Relaxed structures from a DFT study of interstitial O in amorphous In-Ga-Zn oxide (In:Ga:Zn = 4:1:1)

They can include metastable forms and reference structures, such as a clean host or a free molecule. Learned potentials proposed many of the starting structures, and made any amorphous part.

A periodic cell (Ga12In48O103Zn12), relaxed in r2SCAN:
175
Lattice="13.1745 0 0 0 13.1745 0 0 0 13.1745" pbc="T T T"
O 7.044 9.482 0.123
In 7.767 0.356 0.177
In 10.237 3.726 0.241
Zn 3.615 8.705 0.343
In 5.655 11.073 0.315
Ga 2.855 0.217 0.516
Ga 10.948 7.155 0.486
O 1.149 12.762 0.546
O 7.786 6.565 0.588
O 12.753 7.242 0.73
O 1.407 3.45 0.784
O 4.881 7.167 0.841
Ga 6.591 7.925 0.896
Ga 10.717 10.765 0.903
O 6.246 1.81 1.116
Zn 12.977 2.515 1.232
In 0.54 5.421 1.229
O 12.595 10.384 1.22
O 8.996 1.669 1.345
O 2.093 9.74 1.267
O 4.066 12.239 1.355
O 11.239 12.502 1.421
O 3.505 1.664 1.476
O 3.843 4.734 1.558
O 11.968 4.285 1.73
O 6.97 12.277 1.715
O 4.77 9.759 1.867
O 9.199 4.341 1.972
Zn 5.362 0.365 2.182
In 7.572 3.025 2.19
Ga 2.894 3.237 2.168
O 10.199 7.239 2.172
In 0.422 8.665 2.156
In 0.003 12.395 2.31
O 1.547 6.768 2.405
O 9.676 10.217 2.369
Ga 3.233 10.852 2.384
In 10.467 0.839 2.537
In 5.125 5.961 2.614
In 8.41 6.289 2.635
O 12.664 1.31 2.674
O 6.775 7.739 2.769
Zn 8.24 11.466 2.952
O 6.809 4.912 3.183
O 1.893 12.026 3.159
Ga 10.302 8.736 3.281
O 1.544 3.383 3.468
In 10.776 4.281 3.499
O 12.084 8.821 3.632
In 5.534 9.239 3.735
O 4.199 3.304 3.832
O 4.216 7.452 3.801
O 10.276 2.307 4.014
Ga 2.322 7.158 3.972
O 9.39 12.788 3.988
O 4.931 0.419 4.078
O 7.191 2.425 4.178
O 1.564 8.809 4.167
O 3.983 10.832 4.248
O 6.983 10.728 4.333
In 0.021 2.242 4.478
O 9.37 5.514 4.492
O 12.473 12.405 4.492
Ga 5.397 2.164 4.612
O 9.199 8.311 4.669
O 12.37 4.105 4.836
In 2.841 12.909 4.773
In 8.845 1.377 5.244
In 2.664 3.849 5.15
O 2.701 5.9 5.218
In 7.665 4.605 5.339
Zn 2.459 10.003 5.338
O 12.539 0.399 5.428
Zn 12.622 8.61 5.445
In 10.676 11.923 5.499
In 5.826 12.096 5.514
O 1.816 1.422 5.643
O 6.032 8.424 5.738
In 4.662 6.73 5.764
In 7.934 9.458 5.864
O 5.839 5.136 6.135
Zn 9.723 6.967 6.111
O 7.229 0.337 6.263
Zn 12.219 5.248 6.311
O 11.684 10.264 6.342
O 1.604 11.754 6.287
O 5.198 2.402 6.426
O 11.681 7.145 6.436
O 4.163 12.972 6.511
O 8.402 3.028 6.559
O 9.136 10.994 6.57
O 9.97 0.35 6.762
O 0.957 8.671 6.893
O 3.644 9.863 6.911
Ga 0.64 0.466 7.051
O 8.414 5.763 7.149
O 2.686 3.681 7.162
O 6.54 10.861 7.26
In 3.499 1.814 7.494
O 0.602 5.514 7.542
O 3.689 7.246 7.459
O 9.05 8.462 7.465
In 0.213 10.564 7.548
In 6.832 2.07 7.638
O 12.79 1.973 7.671
In 5.463 9.105 7.74
In 8.139 12.361 7.846
In 3.184 11.747 7.853
O 11.321 4.649 7.957
Zn 6.334 5.446 8.012
Ga 2.574 8.644 8.07
In 10.312 10.013 8.165
O 12.723 12.467 8.192
O 2.068 0.477 8.331
In 9.341 4.229 8.255
In 2.644 5.498 8.301
In 12.914 7.328 8.274
In 11.055 0.942 8.408
O 6.454 7.392 8.591
In 13.115 3.809 8.721
O 12.185 9.327 8.884
O 1.934 10.304 8.881
O 6.989 3.708 9.009
O 7.131 0.591 9.115
O 9.622 2.339 9.128
O 9.78 11.916 9.147
O 4.595 5.348 9.175
O 1.747 7.364 9.217
In 8.51 7.468 9.196
O 4.239 1.864 9.475
O 4.318 9.001 9.509
O 4.087 12.162 9.726
O 1.698 4.294 9.791
O 9.279 5.662 9.977
O 9.731 9.112 10.147
Zn 13.059 12.231 10.13
In 5.178 3.694 10.333
In 2.515 0.636 10.427
O 11.706 0.579 10.42
O 12.4 6.977 10.415
In 5.211 7.207 10.358
In 5.55 0.271 10.561
In 8.208 2.267 10.646
In 3.152 10.435 10.633
O 12.143 3.76 10.653
Zn 11.148 5.484 10.745
In 11.833 9.033 10.991
O 7.506 7.697 11.101
O 1.58 11.967 11.052
In 10.213 12.324 11.189
O 0.966 1.803 11.287
In 1.356 7.209 11.252
O 6.217 2.134 11.406
Ga 12.281 2.056 11.352
O 12.016 11.149 11.43
O 5.865 5.473 11.565
O 0.79 9.152 11.637
O 9.008 0.711 11.739
O 3.515 7.376 11.721
In 1.722 3.675 11.768
In 8.025 5.704 11.872
O 3.821 3.644 12.025
In 8.668 9.29 12.009
O 3.747 0.673 12.121
O 8.579 3.706 12.138
O 6.463 12.396 12.095
O 4.06 10.217 12.398
O 1.63 5.64 12.555
O 10.423 5.739 12.606
In 4 5.619 12.802
O 10.597 8.78 12.824
In 0.747 10.894 12.777
O 9.412 11.186 12.763
Zn 4.823 2.217 12.994
O 11.628 2.215 13.041

A periodic cell (Ga12In48O103Zn12), relaxed in HSE06:
175
Lattice="13.1745 0 0 0 13.1745 0 0 0 13.1745" pbc="T T T"
O 7.057 9.472 0.113
In 7.757 0.339 0.182
In 10.25 3.767 0.223
In 5.659 11.057 0.31
Zn 3.617 8.715 0.366
Ga 2.865 0.211 0.51
Ga 10.948 7.168 0.489
O 1.165 12.741 0.547
O 7.737 6.509 0.583
O 1.407 3.48 0.791
O 4.884 7.173 0.834
O 12.737 7.248 0.779
Ga 6.6 7.917 0.885
Ga 10.732 10.792 0.929
O 6.252 1.797 1.116
Zn 12.964 2.55 1.234
In 0.54 5.44 1.221
O 12.602 10.394 1.219
O 2.095 9.738 1.296
O 8.979 1.6 1.372
O 3.498 1.675 1.448
O 4.065 12.233 1.351
O 11.265 12.511 1.469
O 3.871 4.739 1.557
O 11.966 4.315 1.738
O 6.971 12.251 1.706
O 4.786 9.766 1.867
O 9.2 4.298 1.954
O 10.136 7.269 2.141
Zn 5.375 0.339 2.185
In 7.59 2.977 2.206
Ga 2.906 3.244 2.156
In 0.421 8.67 2.168
In 0.025 12.429 2.315
O 1.568 6.772 2.382
O 9.687 10.229 2.379
Ga 3.231 10.855 2.391
In 10.464 0.828 2.571
In 5.158 5.968 2.598
In 8.404 6.242 2.6
O 12.67 1.337 2.676
O 6.781 7.725 2.757
Zn 8.234 11.465 2.97
O 6.813 4.889 3.177
O 1.896 12.058 3.169
Ga 10.286 8.732 3.28
O 1.588 3.382 3.487
In 10.773 4.253 3.498
O 12.07 8.793 3.624
In 5.536 9.232 3.73
O 4.221 3.271 3.827
O 4.24 7.435 3.798
Ga 2.341 7.15 3.946
O 10.226 2.305 4.005
O 9.386 12.78 4.016
O 4.942 0.389 4.086
O 7.189 2.389 4.176
O 1.555 8.777 4.178
O 3.954 10.792 4.232
O 6.965 10.723 4.352
In 0.077 2.252 4.467
O 9.365 5.501 4.452
O 12.428 12.487 4.513
Ga 5.406 2.133 4.619
O 9.213 8.34 4.699
O 12.361 4.075 4.828
In 2.847 12.89 4.795
In 2.73 3.861 5.141
O 2.721 5.9 5.197
In 8.841 1.372 5.262
In 7.674 4.617 5.337
Zn 2.452 9.981 5.349
O 12.574 0.444 5.424
Zn 12.599 8.615 5.449
In 10.667 11.927 5.523
In 5.844 12.096 5.539
O 1.842 1.407 5.664
O 6.027 8.433 5.746
In 4.66 6.743 5.77
In 7.932 9.464 5.88
O 5.847 5.159 6.117
Zn 9.723 6.983 6.122
O 7.244 0.325 6.284
Zn 12.227 5.237 6.302
O 11.687 10.281 6.348
O 1.609 11.735 6.291
O 5.199 2.362 6.434
O 11.685 7.138 6.448
O 8.38 3.029 6.549
O 4.169 12.937 6.509
O 9.134 10.996 6.59
O 9.989 0.357 6.773
O 0.957 8.687 6.908
O 3.649 9.857 6.928
Ga 0.642 0.478 7.062
O 2.715 3.691 7.141
O 8.425 5.751 7.117
O 6.548 10.849 7.274
In 3.493 1.819 7.497
O 3.673 7.234 7.458
O 9.035 8.47 7.49
In 6.838 2.071 7.643
O 0.59 5.517 7.556
In 0.213 10.569 7.556
O 12.809 1.974 7.717
In 5.465 9.106 7.747
O 11.31 4.59 7.912
In 3.177 11.742 7.853
In 8.136 12.355 7.867
Zn 6.333 5.445 8.002
Ga 2.578 8.645 8.081
In 9.336 4.238 8.246
In 10.306 10.015 8.173
O 12.735 12.47 8.187
O 2.082 0.473 8.332
In 2.626 5.489 8.298
In 12.923 7.343 8.267
In 11.057 0.99 8.404
O 6.452 7.392 8.612
In 13.1 3.822 8.727
O 12.177 9.338 8.877
O 1.945 10.306 8.895
O 6.959 3.713 8.992
O 7.108 0.585 9.107
O 9.578 2.341 9.11
O 4.572 5.34 9.168
O 1.747 7.363 9.218
In 8.506 7.494 9.225
O 9.754 11.897 9.16
O 4.218 1.87 9.478
O 4.318 8.997 9.506
O 4.099 12.169 9.714
O 1.688 4.281 9.782
O 9.272 5.673 9.95
O 9.734 9.13 10.15
Zn 13.054 12.246 10.126
In 5.169 3.694 10.32
In 5.155 7.177 10.322
In 2.509 0.645 10.425
O 11.688 0.6 10.412
O 12.395 6.991 10.387
In 5.546 0.28 10.561
O 12.112 3.762 10.626
In 3.186 10.464 10.627
In 8.211 2.264 10.659
Zn 11.139 5.506 10.738
In 11.829 9.042 10.98
O 1.585 11.973 11.05
O 7.559 7.694 11.127
In 1.352 7.221 11.244
In 10.21 12.326 11.179
O 0.967 1.825 11.289
Ga 12.282 2.073 11.343
O 6.215 2.146 11.385
O 12.017 11.163 11.416
O 5.855 5.488 11.536
O 8.978 0.687 11.732
O 3.503 7.346 11.71
O 0.748 9.136 11.67
In 1.734 3.689 11.764
In 8.005 5.702 11.854
O 3.824 3.663 12.021
In 8.695 9.292 12.02
O 3.74 0.674 12.108
O 8.606 3.722 12.108
O 6.433 12.409 12.108
O 4.065 10.204 12.39
O 1.591 5.645 12.532
O 10.436 5.753 12.605
In 4.013 5.623 12.804
O 10.61 8.767 12.797
In 0.724 10.899 12.763
O 9.452 11.184 12.765
Zn 4.823 2.214 12.991
O 11.627 2.26 13.026

A periodic cell (Ga12In48O103Zn12, charge -1, net moment 1 μB), relaxed in r2SCAN:
175
Lattice="13.1745 0 0 0 13.1745 0 0 0 13.1745" pbc="T T T"
O 7.016 9.457 0.085
In 7.752 0.369 0.175
In 10.236 3.728 0.26
In 5.665 11.069 0.311
Zn 3.607 8.712 0.356
Ga 2.862 0.202 0.513
Ga 10.935 7.164 0.488
O 1.163 12.727 0.491
O 7.75 6.552 0.585
O 12.735 7.233 0.749
O 1.377 3.445 0.804
Ga 10.702 10.76 0.839
O 4.853 7.161 0.855
Ga 6.566 7.921 0.9
O 6.233 1.818 1.114
In 0.529 5.422 1.244
O 12.58 10.347 1.158
O 11.202 12.531 1.199
Zn 12.969 2.507 1.327
O 2.094 9.751 1.29
O 4.096 12.244 1.341
O 8.98 1.68 1.351
O 3.488 1.67 1.456
O 3.82 4.708 1.568
O 6.989 12.282 1.716
O 11.965 4.285 1.768
O 4.78 9.759 1.861
O 9.196 4.345 1.993
Zn 5.371 0.364 2.189
In 7.558 3.037 2.188
Ga 2.859 3.212 2.209
O 10.155 7.27 2.151
In 0.419 8.666 2.161
In 13.162 12.322 2.205
O 9.683 10.236 2.33
O 1.548 6.763 2.411
Ga 3.251 10.878 2.396
In 10.466 0.779 2.476
In 5.088 5.948 2.622
In 8.395 6.295 2.632
O 12.636 1.204 2.69
O 6.766 7.743 2.765
Zn 8.283 11.5 2.97
O 1.939 12.114 3.109
O 6.789 4.921 3.182
Ga 10.295 8.765 3.263
O 1.453 3.27 3.476
In 10.78 4.277 3.528
O 12.075 8.734 3.62
In 5.545 9.243 3.742
O 4.207 7.456 3.807
O 4.12 3.295 3.867
O 10.343 2.275 3.996
Ga 2.311 7.146 3.987
O 12.279 11.605 3.972
O 9.436 12.82 3.995
O 4.926 0.442 4.072
O 7.179 2.453 4.183
O 1.556 8.797 4.175
O 4.005 10.821 4.237
O 6.991 10.758 4.309
In 13.037 2.114 4.546
O 9.371 5.529 4.489
Ga 5.373 2.19 4.616
O 9.193 8.336 4.651
In 2.775 12.936 4.797
O 12.353 4.062 4.902
In 8.86 1.386 5.219
In 2.521 3.799 5.171
O 2.712 5.856 5.193
In 7.677 4.621 5.344
Zn 2.476 9.999 5.324
Zn 12.629 8.674 5.441
In 5.82 12.119 5.482
In 10.911 12.091 5.529
O 12.546 0.399 5.643
O 1.829 1.466 5.71
O 6.072 8.421 5.722
In 4.676 6.724 5.752
In 7.983 9.546 5.844
O 5.857 5.138 6.139
Zn 9.732 7.012 6.097
O 7.23 0.357 6.23
O 1.669 11.644 6.236
Zn 12.207 5.255 6.341
O 5.197 2.411 6.434
O 11.69 7.167 6.421
O 11.742 10.3 6.385
O 9.249 11.071 6.505
O 4.166 12.982 6.496
O 8.423 3.044 6.555
O 9.941 0.43 6.816
O 0.974 8.674 6.894
O 3.698 9.844 6.904
Ga 0.54 0.591 7.135
O 2.685 3.693 7.194
O 8.444 5.792 7.153
O 6.603 10.864 7.219
O 3.699 7.232 7.443
O 9.057 8.513 7.445
In 3.484 1.808 7.476
O 0.609 5.525 7.543
In 6.843 2.074 7.62
In 0.258 10.592 7.569
In 5.515 9.107 7.72
In 3.195 11.74 7.822
In 8.198 12.391 7.79
O 12.781 2.044 7.928
O 11.318 4.751 8.036
Zn 6.324 5.438 8.018
Ga 2.592 8.641 8.029
In 10.348 10.051 8.135
O 2.054 0.454 8.315
In 9.344 4.25 8.263
In 2.652 5.512 8.3
In 12.923 7.352 8.258
O 12.723 12.473 8.251
In 11.03 0.957 8.482
O 6.469 7.376 8.57
In 13.1 3.906 8.826
O 12.207 9.335 8.893
O 1.981 10.29 8.874
O 6.984 3.71 9.003
O 7.145 0.596 9.093
O 9.634 2.392 9.179
O 4.6 5.352 9.179
O 1.768 7.386 9.198
In 8.525 7.47 9.156
O 9.799 11.942 9.154
O 4.217 1.867 9.469
O 4.403 9.016 9.514
O 4.105 12.166 9.698
O 1.674 4.449 9.881
O 9.259 5.669 9.993
O 9.733 9.098 10.115
Zn 13.045 12.232 10.165
In 5.164 3.693 10.33
In 2.507 0.624 10.413
O 12.408 6.961 10.402
In 5.239 7.213 10.361
In 5.556 0.277 10.54
O 11.692 0.581 10.49
In 3.205 10.431 10.609
In 8.195 2.282 10.658
O 12.144 3.787 10.753
Zn 11.127 5.504 10.756
In 11.833 9.016 10.981
O 1.593 11.943 11.027
O 7.493 7.687 11.07
In 1.372 7.164 11.221
In 10.207 12.323 11.213
O 0.972 1.819 11.271
O 6.204 2.136 11.4
Ga 12.286 2.059 11.402
O 12.01 11.127 11.439
O 5.86 5.463 11.571
O 0.782 9.1 11.636
O 8.991 0.716 11.74
O 3.527 7.371 11.705
In 1.711 3.68 11.809
In 8.015 5.702 11.871
O 3.812 3.643 12.025
In 8.649 9.27 11.969
O 3.741 0.665 12.108
O 6.448 12.406 12.092
O 8.566 3.705 12.167
O 4.035 10.23 12.41
O 1.651 5.655 12.599
O 10.406 5.741 12.621
In 0.772 10.848 12.742
O 9.359 11.149 12.714
In 3.99 5.617 12.808
O 10.58 8.769 12.797
Zn 4.798 2.214 12.998
O 11.639 2.224 13.095

A periodic cell (Ga12In48O103Zn12, charge -1, net moment 1 μB), relaxed in HSE06:
175
Lattice="13.1745 0 0 0 13.1745 0 0 0 13.1745" pbc="T T T"
O 7.028 9.453 0.074
In 7.741 0.355 0.179
In 10.247 3.767 0.24
In 5.669 11.057 0.308
Zn 3.614 8.723 0.376
Ga 2.875 0.197 0.505
Ga 10.935 7.173 0.49
O 1.184 12.704 0.491
O 7.731 6.526 0.566
O 1.372 3.475 0.812
O 4.864 7.161 0.846
O 12.723 7.242 0.786
Ga 6.579 7.918 0.89
Ga 10.715 10.798 0.865
O 6.236 1.808 1.117
In 0.529 5.444 1.234
O 12.585 10.367 1.161
O 11.224 12.556 1.233
Zn 12.953 2.545 1.341
O 2.095 9.748 1.315
O 4.096 12.238 1.34
O 8.959 1.62 1.37
O 3.475 1.682 1.427
O 3.832 4.72 1.569
O 6.995 12.259 1.709
O 11.966 4.319 1.781
O 4.797 9.764 1.858
O 9.196 4.309 1.968
O 10.103 7.297 2.123
Zn 5.388 0.339 2.193
In 7.576 2.995 2.204
Ga 2.867 3.219 2.199
In 0.416 8.674 2.173
In 0.006 12.356 2.198
O 9.701 10.252 2.344
O 1.562 6.773 2.388
Ga 3.248 10.879 2.4
In 10.46 0.78 2.506
In 5.115 5.953 2.606
In 8.391 6.253 2.592
O 12.633 1.23 2.707
O 6.777 7.733 2.752
Zn 8.285 11.503 2.991
O 1.94 12.134 3.12
O 6.793 4.904 3.162
Ga 10.287 8.76 3.262
O 1.488 3.262 3.496
In 10.777 4.252 3.528
O 12.066 8.703 3.612
In 5.553 9.237 3.734
O 4.23 7.441 3.8
O 4.14 3.267 3.857
O 10.268 2.284 3.977
Ga 2.329 7.14 3.96
O 12.256 11.642 3.952
O 9.448 12.819 4.026
O 4.942 0.416 4.08
O 7.174 2.432 4.183
O 1.546 8.766 4.194
O 3.984 10.78 4.221
O 6.979 10.757 4.326
O 9.363 5.516 4.446
In 13.101 2.11 4.557
Ga 5.379 2.163 4.621
O 9.211 8.368 4.678
In 2.775 12.914 4.817
O 12.334 4.022 4.902
In 8.852 1.386 5.237
In 2.583 3.809 5.157
O 2.732 5.855 5.165
In 7.688 4.636 5.344
Zn 2.478 9.976 5.334
Zn 12.617 8.675 5.441
In 5.835 12.122 5.503
In 10.924 12.117 5.562
O 12.55 0.427 5.663
O 1.845 1.446 5.721
O 6.065 8.433 5.725
In 4.672 6.739 5.754
In 7.987 9.56 5.856
O 5.868 5.163 6.119
Zn 9.736 7.03 6.105
O 7.24 0.35 6.245
O 1.674 11.621 6.243
Zn 12.215 5.239 6.337
O 5.194 2.375 6.44
O 11.699 7.159 6.431
O 11.753 10.325 6.387
O 8.399 3.049 6.549
O 9.255 11.08 6.521
O 4.165 12.949 6.491
O 9.945 0.442 6.84
O 0.973 8.682 6.92
O 3.701 9.835 6.925
O 8.462 5.787 7.12
Ga 0.531 0.595 7.155
O 2.709 3.699 7.169
O 6.614 10.856 7.226
O 3.676 7.213 7.436
In 3.475 1.811 7.48
O 9.046 8.526 7.464
In 6.844 2.078 7.625
O 0.597 5.523 7.563
In 0.261 10.589 7.582
In 5.521 9.111 7.722
In 3.187 11.734 7.823
In 8.202 12.394 7.802
O 12.793 2.038 7.977
O 11.307 4.697 8.005
Zn 6.306 5.438 8.009
Ga 2.598 8.636 8.045
In 10.345 10.058 8.137
O 2.062 0.453 8.317
In 9.332 4.263 8.256
In 2.637 5.497 8.303
In 12.932 7.361 8.253
O 12.735 12.468 8.256
In 11.023 1.007 8.489
O 6.465 7.376 8.577
In 13.084 3.913 8.835
O 12.194 9.341 8.887
O 1.994 10.288 8.89
O 6.953 3.719 8.985
O 7.124 0.59 9.08
O 9.588 2.401 9.166
O 4.579 5.349 9.179
O 1.77 7.376 9.207
In 8.514 7.498 9.174
O 9.777 11.926 9.164
O 4.199 1.872 9.47
O 4.409 9.011 9.511
O 4.118 12.173 9.684
O 1.674 4.401 9.865
O 9.249 5.689 9.971
O 9.726 9.114 10.117
Zn 13.04 12.246 10.168
In 5.153 3.694 10.32
In 5.211 7.197 10.341
In 2.501 0.633 10.413
O 12.404 6.972 10.375
In 5.555 0.285 10.536
O 11.67 0.601 10.489
In 3.243 10.46 10.601
In 8.197 2.28 10.674
O 12.116 3.787 10.735
Zn 11.118 5.522 10.749
In 11.822 9.021 10.969
O 1.599 11.948 11.025
O 7.509 7.691 11.077
In 1.371 7.186 11.221
In 10.199 12.322 11.2
O 0.971 1.831 11.287
O 6.202 2.147 11.377
Ga 12.287 2.073 11.403
O 12.008 11.137 11.428
O 5.852 5.473 11.548
O 8.958 0.691 11.73
O 3.522 7.352 11.7
O 0.737 9.088 11.665
In 1.723 3.687 11.809
In 7.993 5.704 11.848
O 3.816 3.661 12.024
In 8.668 9.267 11.978
O 3.735 0.667 12.095
O 8.592 3.726 12.134
O 6.418 12.42 12.104
O 4.044 10.22 12.402
O 1.621 5.658 12.572
O 10.427 5.749 12.619
In 0.75 10.852 12.728
O 9.397 11.143 12.714
In 3.995 5.623 12.808
O 10.586 8.747 12.763
Zn 4.8 2.212 12.996
O 11.637 2.267 13.09

A periodic cell (Ga12In48O103Zn12, charge -2), relaxed in r2SCAN:
175
Lattice="13.1745 0 0 0 13.1745 0 0 0 13.1745" pbc="T T T"
In 7.688 0.329 0.232
In 10.213 3.748 0.223
Zn 3.598 8.691 0.342
In 5.586 11.021 0.265
Ga 2.867 0.159 0.505
O 7.856 6.681 0.538
Ga 10.899 7.183 0.512
O 1.171 12.682 0.533
O 1.207 3.407 0.639
O 12.713 7.265 0.72
Ga 6.516 7.901 0.939
Ga 10.668 10.625 0.851
O 11.099 12.523 0.893
O 4.906 6.956 1.011
O 6.217 1.801 1.137
Zn 12.802 2.443 1.093
In 0.472 5.435 1.177
O 12.574 10.368 1.232
O 2.06 9.724 1.329
O 3.42 1.662 1.446
O 4.07 12.23 1.402
O 8.976 1.541 1.482
O 3.532 4.65 1.489
O 11.924 4.261 1.669
O 6.922 12.149 1.661
O 4.745 9.657 1.767
Ga 2.561 3.159 1.979
O 9.177 4.314 1.959
Zn 5.416 0.291 2.209
O 10.208 7.2 2.219
In 0.404 8.642 2.19
In 7.58 2.955 2.267
In 0.016 12.271 2.27
O 1.463 6.711 2.441
O 9.67 10.214 2.377
Ga 3.239 10.835 2.422
O 12.689 1.22 2.493
In 10.503 0.548 2.558
In 8.35 6.326 2.602
In 4.896 5.524 2.743
O 6.992 7.991 2.733
Zn 8.178 11.431 2.954
O 6.828 4.944 3.062
O 1.898 12.028 3.231
Ga 10.288 8.734 3.298
O 1.438 3.253 3.437
In 10.716 4.34 3.452
O 12.073 8.756 3.639
In 5.541 9.175 3.696
O 11.76 12.3 3.71
O 4.252 7.313 3.756
O 4.43 3.731 3.913
O 10.553 2.248 3.982
Ga 2.333 7.114 3.962
O 9.127 12.848 3.981
O 5.424 0.517 4.059
O 4.044 10.666 4.144
O 1.573 8.754 4.181
In 12.8 2.25 4.322
O 7.274 2.59 4.314
O 6.954 10.722 4.35
O 9.31 5.532 4.484
Ga 5.25 2.241 4.721
O 9.235 8.349 4.718
O 12.335 4.252 4.765
In 2.426 13.102 4.927
In 2.604 3.802 5.075
O 3.263 1.78 5.214
O 2.667 5.867 5.238
Zn 2.542 10.011 5.244
In 8.948 1.403 5.252
In 7.666 4.539 5.335
Zn 12.626 8.639 5.443
In 10.695 11.922 5.373
In 5.92 12.208 5.462
O 0.593 0.975 5.625
In 4.679 6.698 5.737
O 6.056 8.385 5.721
In 7.934 9.507 5.852
Zn 9.701 6.989 6.117
O 5.911 5.175 6.167
O 1.688 11.55 6.207
Zn 12.209 5.325 6.287
O 11.734 10.327 6.308
O 7.421 0.32 6.414
O 10.501 0.545 6.474
O 11.65 7.21 6.457
O 9.149 11.083 6.523
O 4.218 12.887 6.453
O 5.444 2.481 6.565
O 8.58 3.06 6.602
O 0.909 8.662 6.896
O 3.68 9.787 6.89
O 2.578 3.646 7.16
O 8.475 5.809 7.226
O 6.538 10.804 7.287
Ga 0.428 0.766 7.436
In 3.647 1.85 7.406
O 3.7 7.232 7.439
O 0.593 5.59 7.511
O 9.04 8.552 7.465
In 0.245 10.623 7.514
In 7.059 2.05 7.715
In 5.466 9.027 7.725
In 3.234 11.708 7.773
O 11.322 4.793 7.979
Zn 6.334 5.407 8.042
Ga 2.529 8.627 7.958
In 7.983 12.193 7.991
In 10.327 10.099 8.133
O 2.103 0.534 8.205
O 12.582 2.044 8.228
In 2.653 5.495 8.227
In 9.391 4.237 8.294
In 12.888 7.391 8.275
O 12.719 12.481 8.255
In 10.803 0.725 8.531
O 6.455 7.34 8.568
In 13.085 3.985 8.782
O 1.975 10.292 8.829
O 12.197 9.431 8.889
O 9.783 12.016 9.042
O 9.502 2.291 9.143
O 7.012 3.722 9.073
In 8.533 7.422 9.11
O 7.088 0.553 9.207
O 4.576 5.348 9.182
O 1.77 7.405 9.191
O 4.18 1.883 9.482
O 4.467 9.04 9.587
O 4.056 12.185 9.677
O 1.653 4.525 9.835
O 9.289 5.651 10.009
O 9.748 9.087 10.12
Zn 12.983 12.191 10.189
In 5.149 3.698 10.329
In 2.489 0.625 10.354
O 12.39 7.033 10.394
In 5.273 7.233 10.391
O 11.661 0.551 10.528
In 5.482 0.299 10.585
In 3.162 10.436 10.571
In 8.148 2.276 10.719
O 12.152 3.891 10.72
Zn 11.128 5.584 10.773
O 7.514 7.67 11.002
In 11.796 9.08 10.986
O 1.553 11.975 10.994
O 0.96 1.863 11.155
Ga 12.285 2.134 11.214
In 1.382 7.205 11.208
O 6.156 2.16 11.441
O 5.847 5.485 11.579
O 0.764 9.123 11.615
O 12.043 11.145 11.558
In 1.714 3.715 11.718
O 8.924 0.731 11.822
O 3.548 7.442 11.81
In 8.009 5.732 11.872
In 8.594 9.301 11.932
O 3.796 3.659 12.022
In 10.523 12.652 11.974
O 3.695 0.677 12.099
O 6.362 12.415 12.114
O 8.533 3.731 12.173
O 3.8 10.346 12.455
O 1.625 5.675 12.557
O 10.406 5.771 12.621
In 3.992 5.628 12.825
In 0.821 10.823 12.78
O 9.289 11.114 12.752
O 11.499 2.177 12.877
O 10.552 8.817 12.861
Zn 4.775 2.218 13.023
O 6.827 9.364 13.067
